Relaxed structures from a DFT study of these cases:
- GaCl3 adsorbed on a full inhibitor layer of (dimethylamino)trimethylsilane (bound by SiMe3(NMe2) + H* → SiC3H9* + C2H7N; 2.7 per nm²) on amorphous Al2O3 with 7.2 OH per nm²
- the reaction O-H* + GaCl3 → O-GaCl2* + HCl at a full inhibitor layer of (dimethylamino)trimethylsilane (bound by SiMe3(NMe2) + H* → SiC3H9* + C2H7N; 2.7 per nm²) on amorphous Al2O3 with 7.2 OH per nm²
- the reaction O-[C3H9Si]* + GaCl3 → O-GaCl2* + [C3H9Si]Cl at a full inhibitor layer of (dimethylamino)trimethylsilane (bound by SiMe3(NMe2) + H* → SiC3H9* + C2H7N; 2.7 per nm²) on amorphous Al2O3 with 7.2 OH per nm²
- GaCl3 adsorbed on a full inhibitor layer of (dimethylamino)trimethylsilane (bound by SiMe3(NMe2) + H* → SiC3H9* + C2H7N; 2.7 per nm²), less one molecule per cell, on amorphous Al2O3 with 7.2 OH per nm²
- the reaction O-H* + GaCl3 → O-GaCl2* + HCl at a full inhibitor layer of (dimethylamino)trimethylsilane (bound by SiMe3(NMe2) + H* → SiC3H9* + C2H7N; 2.7 per nm²), less one molecule per cell, on amorphous Al2O3 with 7.2 OH per nm²
- the reaction O-[C3H9Si]* + GaCl3 → O-GaCl2* + [C3H9Si]Cl at a full inhibitor layer of (dimethylamino)trimethylsilane (bound by SiMe3(NMe2) + H* → SiC3H9* + C2H7N; 2.7 per nm²), less one molecule per cell, on amorphous Al2O3 with 7.2 OH per nm²

They can include metastable forms and reference structures, such as a clean host or a free molecule. Learned potentials proposed many of the starting structures, and made any amorphous part.

A slab (Al36C6Cl2GaH29O61Si2), relaxed in r2SCAN+rVV10 with the first 52 atoms held:
137
Lattice="10.3634 0 0 -0.0736 10.699 0 0 0 27.5" pbc="T T F"
H 0.559 4.656 6
H 9.607 0.713 6.199
H 5.632 10.403 6.731
O 0.467 5.129 6.829
O 9.748 10.666 6.761
H 9.216 6.821 7.071
O 5.081 10.394 7.52
H 5.85 3.325 7.611
H 1.074 0.032 7.696
O 8.667 6.339 7.703
O 9.895 2.857 7.856
O 7.309 9.059 7.923
O 7.394 1.112 8.008
O 5.21 2.731 8.013
O 2.407 3.369 8.13
Al 9.449 4.684 8.081
Al 1.776 5.05 8.104
O 2.843 6.349 8.106
Al 8.641 10.293 8.097
O 1.708 0.529 8.281
Al 1.059 2.227 8.485
Al 5.694 1.061 8.626
O 7.882 4.029 8.639
O 9.609 8.793 8.656
Al 8.473 2.212 8.85
Al 5.698 9.097 8.78
Al 8.071 7.672 8.858
O 3.776 9.044 9.201
Al 3.864 3.176 9.336
O 0.419 4.942 9.326
O 9.387 0.712 9.424
Al 3.141 7.388 9.432
O 4.031 1.361 9.509
O 6.329 7.542 9.528
Al 2.936 10.63 9.5
O 5.972 10.427 9.972
Al 6.879 4.149 10.114
O 0.801 2.328 10.245
O 5.134 4.168 10.174
Al 10.305 8.272 10.16
O 1.593 7.613 10.329
O 9.011 7.104 10.36
O 7.605 2.534 10.503
O 2.728 4.054 10.619
Al 0.226 0.58 10.739
O 4.096 6.629 10.674
Al 0.954 4.024 10.781
O 1.936 10.629 10.955
O 7.274 5.504 11.122
Al 5.875 6.843 11.183
O 9.971 9.604 11.252
Al 4.009 4.947 11.604
Al 5.89 10.126 11.645
Al 8.893 5.927 11.702
O 10.075 4.557 11.962
Al 8.014 1.812 12.095
Al 1.988 7.268 12.068
O 9.742 1.313 12.22
O 6.372 8.451 12.197
O 4.386 10.545 12.505
O 6.908 0.533 12.573
O 2.482 5.651 12.571
O 5.232 5.975 12.618
O 0.285 7.442 12.664
Al 2.549 10.407 12.681
O 4.487 3.597 12.819
Al 10.104 9.147 12.897
O 2.75 8.529 13.037
O 7.589 3.11 13.175
O 2.295 1.443 13.291
O 8.632 5.945 13.503
O 0.897 10.234 13.546
Al 0.38 1.23 13.753
Al 3.498 2.544 13.806
Al 6.005 3.324 13.821
Al 9.72 4.36 13.837
Al 7.084 8.53 13.874
O 8.838 8.621 13.968
Al 5.315 0.19 14.077
Al 2.268 5.394 14.303
Al 5.146 6.158 14.318
O 0.226 2.902 14.392
Al 9.956 7.065 14.448
O 5.039 1.886 14.509
O 0.572 5.558 14.546
O 2.589 3.723 14.806
O 6.5 7.16 14.796
O 6.622 9.997 14.797
H 1.632 3.344 14.872
O 6.029 4.728 14.927
O 3.495 6.584 14.875
Al 2.861 8.341 14.874
O 9.43 0.855 14.987
O 3.883 9.937 14.951
Al 7.648 5.638 15.081
O 1.004 8.087 15.206
O 8.644 4.179 15.329
Al 8.015 10.687 15.724
Al 9.232 2.545 15.806
H 0.678 8.764 15.815
O 8.856 6.768 15.931
O 7.61 1.64 16.3
H 8.54 7.617 16.297
O 3.078 8.526 16.754
Ga 3.598 10.331 16.751
Cl 1.985 0.94 16.89
O 8.454 9.46 16.859
H 6.975 1.861 16.985
H 1.012 5.573 16.984
O 10.07 2.703 17.299
H 2.325 4.455 17.426
H 2.496 8.103 17.394
C 1.437 4.976 17.796
Cl 5.317 0.128 18.023
H 0.208 7.646 18.016
H 8.59 5.243 18.133
H 0.833 9.296 18.334
Si 0.157 3.763 18.443
Si 8.741 9.266 18.472
H 1.754 5.654 18.595
C 0.099 8.541 18.636
H 7.483 7.127 18.656
H 9.383 0.935 18.832
C 9.018 4.729 18.997
H 6.479 8.509 19.109
C 7.483 8.086 19.176
C 8.766 0.202 19.356
H 7.753 0.603 19.434
H 8.255 4.065 19.415
H 1.73 2.234 19.613
H 9.251 5.485 19.75
H 0.319 8.257 19.668
C 0.907 2.887 19.914
H 7.69 7.88 20.23
H 9.155 0.097 20.372
H 0.172 2.278 20.444
H 1.303 3.619 20.622

A slab (Al36C6H30O61Si2), relaxed in r2SCAN+rVV10 with the first 52 atoms held:
135
Lattice="10.3634 0 0 -0.0736 10.699 0 0 0 27.5" pbc="T T F"
H 0.559 4.656 6
H 9.607 0.713 6.199
H 5.632 10.403 6.731
O 0.467 5.129 6.829
O 9.748 10.666 6.761
H 9.216 6.821 7.071
O 5.081 10.394 7.52
H 5.85 3.325 7.611
H 1.074 0.032 7.696
O 8.667 6.339 7.703
O 9.895 2.857 7.856
O 7.309 9.059 7.923
O 7.394 1.112 8.008
O 5.21 2.731 8.013
O 2.407 3.369 8.13
Al 9.449 4.684 8.081
Al 1.776 5.05 8.104
O 2.843 6.349 8.106
Al 8.641 10.293 8.097
O 1.708 0.529 8.281
Al 1.059 2.227 8.485
Al 5.694 1.061 8.626
O 7.882 4.029 8.639
O 9.609 8.793 8.656
Al 8.473 2.212 8.85
Al 5.698 9.097 8.78
Al 8.071 7.672 8.858
O 3.776 9.044 9.201
Al 3.864 3.176 9.336
O 0.419 4.942 9.326
O 9.387 0.712 9.424
Al 3.141 7.388 9.432
O 4.031 1.361 9.509
O 6.329 7.542 9.528
Al 2.936 10.63 9.5
O 5.972 10.427 9.972
Al 6.879 4.149 10.114
O 0.801 2.328 10.245
O 5.134 4.168 10.174
Al 10.305 8.272 10.16
O 1.593 7.613 10.329
O 9.011 7.104 10.36
O 7.605 2.534 10.503
O 2.728 4.054 10.619
Al 0.226 0.58 10.739
O 4.096 6.629 10.674
Al 0.954 4.024 10.781
O 1.936 10.629 10.955
O 7.274 5.504 11.122
Al 5.875 6.843 11.183
O 9.971 9.604 11.252
Al 4.009 4.947 11.604
Al 5.879 10.122 11.641
Al 8.893 5.927 11.702
O 10.065 4.551 11.953
Al 8.006 1.817 12.091
Al 1.993 7.276 12.082
O 9.727 1.312 12.203
O 6.368 8.455 12.198
O 4.38 10.545 12.5
O 6.87 0.558 12.58
O 2.479 5.65 12.569
O 5.236 5.975 12.621
O 0.28 7.435 12.668
Al 2.546 10.395 12.687
O 4.495 3.599 12.803
Al 10.098 9.138 12.902
O 2.746 8.53 13.072
O 7.607 3.121 13.177
O 2.299 1.438 13.298
O 8.624 5.927 13.508
O 0.889 10.236 13.526
Al 0.375 1.222 13.715
Al 3.507 2.546 13.788
Al 6.013 3.342 13.807
Al 9.7 4.342 13.824
Al 7.072 8.522 13.878
Al 5.356 0.235 14.039
O 8.823 8.612 13.963
Al 2.26 5.395 14.303
Al 5.142 6.158 14.324
O 0.22 2.886 14.359
Al 9.957 7.045 14.448
O 5.058 1.914 14.497
O 0.556 5.522 14.535
H 1.621 3.336 14.833
O 2.581 3.71 14.793
O 6.502 7.154 14.806
O 6.622 10.004 14.791
O 9.426 0.836 14.947
O 6.036 4.726 14.929
O 3.498 6.553 14.881
Al 2.85 8.344 14.946
O 3.885 10.001 14.908
Al 7.652 5.623 15.091
O 0.987 8.045 15.187
O 8.651 4.154 15.353
Al 8.036 10.663 15.7
Al 9.269 2.513 15.779
O 8.86 6.75 15.941
H 3.9 10.083 15.878
H 0.813 8.381 16.077
O 7.644 1.611 16.328
H 8.537 7.603 16.292
O 3.058 8.604 16.692
O 8.409 9.444 16.859
H 7.089 1.866 17.066
H 0.943 5.509 17.056
O 10.225 2.554 17.211
H 2.913 7.883 17.306
H 2.371 4.501 17.376
C 1.454 4.907 17.812
H 0.098 7.674 18.297
Si 0.311 3.545 18.415
H 8.652 4.939 18.358
H 0.694 9.339 18.453
Si 8.574 9.253 18.484
H 1.738 5.565 18.639
H 7.489 7.022 18.57
H 6.305 8.316 18.786
C -0.06 8.63 18.807
H 8.965 0.97 18.906
C 7.317 7.992 19.043
C 9.156 4.366 19.142
C 8.346 0.183 19.343
H 7.296 0.483 19.259
H 2.072 2.04 19.284
H 8.448 3.63 19.534
C 1.207 2.548 19.718
H 0.121 8.459 19.871
H 9.398 5.059 19.951
H 7.355 7.834 20.124
H 0.561 1.782 20.153
H 8.577 0.122 20.41
H 1.566 3.182 20.532

A slab (Al36C6Cl3GaH30O61Si2), relaxed in r2SCAN+rVV10 with the first 52 atoms held:
139
Lattice="10.3634 0 0 -0.0736 10.699 0 0 0 27.5" pbc="T T F"
H 0.559 4.656 6
H 9.607 0.713 6.199
H 5.632 10.403 6.731
O 0.467 5.129 6.829
O 9.748 10.666 6.761
H 9.216 6.821 7.071
O 5.081 10.394 7.52
H 5.85 3.325 7.611
H 1.074 0.032 7.696
O 8.667 6.339 7.703
O 9.895 2.857 7.856
O 7.309 9.059 7.923
O 7.394 1.112 8.008
O 5.21 2.731 8.013
O 2.407 3.369 8.13
Al 9.449 4.684 8.081
Al 1.776 5.05 8.104
O 2.843 6.349 8.106
Al 8.641 10.293 8.097
O 1.708 0.529 8.281
Al 1.059 2.227 8.485
Al 5.694 1.061 8.626
O 7.882 4.029 8.639
O 9.609 8.793 8.656
Al 8.473 2.212 8.85
Al 5.698 9.097 8.78
Al 8.071 7.672 8.858
O 3.776 9.044 9.201
Al 3.864 3.176 9.336
O 0.419 4.942 9.326
O 9.387 0.712 9.424
Al 3.141 7.388 9.432
O 4.031 1.361 9.509
O 6.329 7.542 9.528
Al 2.936 10.63 9.5
O 5.972 10.427 9.972
Al 6.879 4.149 10.114
O 0.801 2.328 10.245
O 5.134 4.168 10.174
Al 10.305 8.272 10.16
O 1.593 7.613 10.329
O 9.011 7.104 10.36
O 7.605 2.534 10.503
O 2.728 4.054 10.619
Al 0.226 0.58 10.739
O 4.096 6.629 10.674
Al 0.954 4.024 10.781
O 1.936 10.629 10.955
O 7.274 5.504 11.122
Al 5.875 6.843 11.183
O 9.971 9.604 11.252
Al 4.009 4.947 11.604
Al 5.891 10.121 11.636
Al 8.893 5.926 11.705
O 10.065 4.551 11.958
Al 8.01 1.821 12.09
Al 1.99 7.284 12.076
O 9.725 1.304 12.211
O 6.375 8.451 12.188
O 4.387 10.544 12.474
O 6.879 0.56 12.575
O 2.47 5.658 12.555
O 5.236 5.973 12.619
O 0.278 7.437 12.677
Al 2.557 10.402 12.702
O 4.484 3.605 12.812
Al 10.094 9.141 12.904
O 2.753 8.527 13.065
O 7.618 3.127 13.181
O 2.289 1.452 13.298
O 8.624 5.925 13.517
O 0.894 10.231 13.529
Al 0.371 1.209 13.723
Al 3.5 2.551 13.811
Al 6.013 3.348 13.797
Al 9.686 4.339 13.833
Al 7.067 8.52 13.867
Al 5.337 0.242 14.019
O 8.82 8.622 13.977
Al 2.252 5.414 14.283
Al 5.139 6.154 14.323
O 0.178 2.867 14.366
O 5.07 1.919 14.483
O 0.552 5.522 14.549
Al 9.958 7.049 14.46
O 2.568 3.739 14.776
O 6.504 7.149 14.789
O 6.581 9.993 14.771
O 3.791 10.076 14.845
H 1.63 3.354 14.855
O 6.036 4.725 14.93
O 3.494 6.56 14.871
Al 2.853 8.362 14.936
O 9.44 0.777 14.991
Al 7.648 5.629 15.098
O 0.986 8.057 15.2
O 8.648 4.159 15.383
Al 7.995 10.638 15.707
Al 9.245 2.495 15.769
H 3.678 10.328 15.779
O 8.86 6.758 15.952
H 0.793 8.486 16.045
O 7.617 1.61 16.283
H 8.539 7.611 16.306
O 3.117 8.629 16.659
H 6.942 1.902 16.897
O 8.196 9.412 16.92
Cl 3.155 1.712 17.142
H 1.013 4.889 17.077
O 10.215 2.539 17.206
H 5.393 7.985 17.21
H 2.881 7.962 17.303
H 6.58 6.761 17.725
H 1.008 6.494 17.806
Ga 1.119 1.568 17.9
C 1.305 5.452 17.964
C 6.106 7.712 17.989
H 8.735 4.548 18.101
H 2.388 5.408 18.091
H 5.788 0.208 18.26
Si 7.374 9.049 18.303
Cl 0.725 10.293 18.671
H 5.538 7.539 18.909
C 6.509 10.579 18.939
H 7.291 0.701 19.081
H 9.262 7.695 19.11
C 8.942 4.553 19.172
Si 0.395 4.811 19.441
H 8.607 3.603 19.588
H 8.378 5.359 19.648
C 8.543 8.365 19.592
H 6.032 10.383 19.903
Cl 1.302 2.898 19.957
H 9.109 9.136 20.112
H 7.986 7.784 20.332
H 0.411 6.794 20.878
C 0.766 5.766 20.989
H 1.837 5.797 21.195
H 0.263 5.33 21.854

A slab (Al36C3Cl2GaH21O61Si), relaxed in r2SCAN+rVV10 with the first 52 atoms held:
125
Lattice="10.3634 0 0 -0.0736 10.699 0 0 0 27.5" pbc="T T F"
H 0.559 4.656 6
H 9.607 0.713 6.199
H 5.632 10.403 6.731
O 0.467 5.129 6.829
O 9.748 10.666 6.761
H 9.216 6.821 7.071
O 5.081 10.394 7.52
H 5.85 3.325 7.611
H 1.074 0.032 7.696
O 8.667 6.339 7.703
O 9.895 2.857 7.856
O 7.309 9.059 7.923
O 7.394 1.112 8.008
O 5.21 2.731 8.013
O 2.407 3.369 8.13
Al 9.449 4.684 8.081
Al 1.776 5.05 8.104
O 2.843 6.349 8.106
Al 8.641 10.293 8.097
O 1.708 0.529 8.281
Al 1.059 2.227 8.485
Al 5.694 1.061 8.626
O 7.882 4.029 8.639
O 9.609 8.793 8.656
Al 8.473 2.212 8.85
Al 5.698 9.097 8.78
Al 8.071 7.672 8.858
O 3.776 9.044 9.201
Al 3.864 3.176 9.336
O 0.419 4.942 9.326
O 9.387 0.712 9.424
Al 3.141 7.388 9.432
O 4.031 1.361 9.509
O 6.329 7.542 9.528
Al 2.936 10.63 9.5
O 5.972 10.427 9.972
Al 6.879 4.149 10.114
O 0.801 2.328 10.245
O 5.134 4.168 10.174
Al 10.305 8.272 10.16
O 1.593 7.613 10.329
O 9.011 7.104 10.36
O 7.605 2.534 10.503
O 2.728 4.054 10.619
Al 0.226 0.58 10.739
O 4.096 6.629 10.674
Al 0.954 4.024 10.781
O 1.936 10.629 10.955
O 7.274 5.504 11.122
Al 5.875 6.843 11.183
O 9.971 9.604 11.252
Al 4.009 4.947 11.604
Al 5.897 10.123 11.643
Al 8.884 5.947 11.69
O 10.028 4.566 11.907
Al 8.018 1.817 12.082
Al 2.005 7.254 12.087
O 9.728 1.291 12.197
O 6.387 8.459 12.211
O 4.404 10.547 12.496
O 6.888 0.565 12.578
O 2.477 5.626 12.594
O 5.249 5.965 12.614
O 0.284 7.411 12.664
Al 2.578 10.388 12.7
O 4.464 3.603 12.84
Al 10.108 9.109 12.891
O 7.651 3.158 13.15
O 2.759 8.524 13.058
O 2.328 1.422 13.374
O 8.601 5.932 13.501
O 0.896 10.207 13.521
Al 0.395 1.172 13.685
Al 9.598 4.353 13.739
Al 6.03 3.362 13.775
Al 3.52 2.558 13.91
Al 7.091 8.535 13.9
Al 5.382 0.242 14.043
O 8.844 8.61 13.97
O 0.282 2.928 14.081
Al 5.158 6.157 14.32
H 1.143 3.257 14.445
Al 2.264 5.379 14.355
O 5.132 1.925 14.488
O 0.533 5.463 14.504
Al 9.987 7.019 14.457
O 6.512 7.162 14.813
O 6.674 10.041 14.812
O 9.435 0.947 14.928
O 2.608 3.717 14.943
O 6.069 4.729 14.917
O 3.522 6.562 14.851
Al 2.89 8.336 14.939
O 3.896 10.02 14.881
Al 7.66 5.629 15.109
O 1.027 7.997 15.181
O 8.669 4.115 15.33
Al 8.105 10.678 15.719
H 3.843 10.172 15.843
Al 9.293 2.541 15.885
O 8.881 6.73 15.938
H 0.898 8.242 16.109
H 8.577 7.586 16.299
O 7.814 1.591 16.536
O 3.107 8.598 16.669
Ga 1.964 3.29 16.846
O 8.547 9.444 16.827
O 0.314 2.666 16.878
H 7.162 1.83 17.197
Cl 3.458 1.797 17.35
H 3.007 7.869 17.282
Cl 2.258 5.26 17.7
H 0.356 7.648 18.154
H 0.95 9.324 18.233
Si 8.834 9.231 18.442
H 7.867 6.957 18.628
C 0.219 8.62 18.641
H 6.604 8.191 18.748
H 9.333 0.918 18.985
C 7.627 7.94 19.043
H 7.639 0.493 19.304
C 8.671 0.136 19.364
H 0.467 8.473 19.695
H 7.646 7.845 20.131
H 8.825 10.697 20.424
